Relaxed structures: Im-3m Ta(110) on Cm InGa3N4(010) [wurtzite (11-20)]

8 cells of Ta(110) on 1 of InGa3N4(010), with [1-1-1] along [001]; the film is strained by +3.6% and −4.8% in the plane and +0.5% along its normal. The learned potential PET-MAD placed the film on the substrate, for up to three pairs of terminations. DFT then relaxed up to 6 Å on each side of the interface, with the rest of the substrate held and the rest of the film rigid, and the same atoms of each slab alone.

The strained slab of Im-3m Ta(110) alone (Ta40), relaxed in r2SCAN+rVV10:
40
Lattice="5.6767 0 0 0.0513 10.6655 0 0 0 22.4" pbc="T T F"
Ta 2.41 0.768 6.607
Ta 5.248 0.768 6.607
Ta 0.294 3.433 6.607
Ta 3.133 3.433 6.607
Ta 1.017 6.1 6.607
Ta 3.855 6.1 6.607
Ta 1.739 8.766 6.607
Ta 4.577 8.767 6.607
Ta 1.351 2.1 8.845
Ta 4.189 2.1 8.845
Ta 2.074 4.766 8.845
Ta 4.912 4.766 8.845
Ta 2.796 7.432 8.845
Ta 5.634 7.432 8.845
Ta 0.68 10.099 8.845
Ta 3.518 10.099 8.845
Ta 2.408 0.765 11.201
Ta 5.246 0.765 11.201
Ta 0.292 3.431 11.201
Ta 3.13 3.431 11.201
Ta 1.014 6.097 11.201
Ta 3.853 6.097 11.201
Ta 1.737 8.764 11.201
Ta 4.575 8.764 11.201
Ta 1.352 2.1 13.566
Ta 4.191 2.1 13.566
Ta 2.075 4.767 13.566
Ta 4.913 4.767 13.566
Ta 2.797 7.433 13.566
Ta 5.635 7.433 13.566
Ta 0.681 10.1 13.566
Ta 3.52 10.1 13.566
Ta 2.412 0.77 15.776
Ta 5.25 0.77 15.776
Ta 0.296 3.436 15.776
Ta 3.135 3.436 15.776
Ta 1.019 6.103 15.776
Ta 3.857 6.103 15.776
Ta 1.741 8.769 15.776
Ta 4.579 8.769 15.776
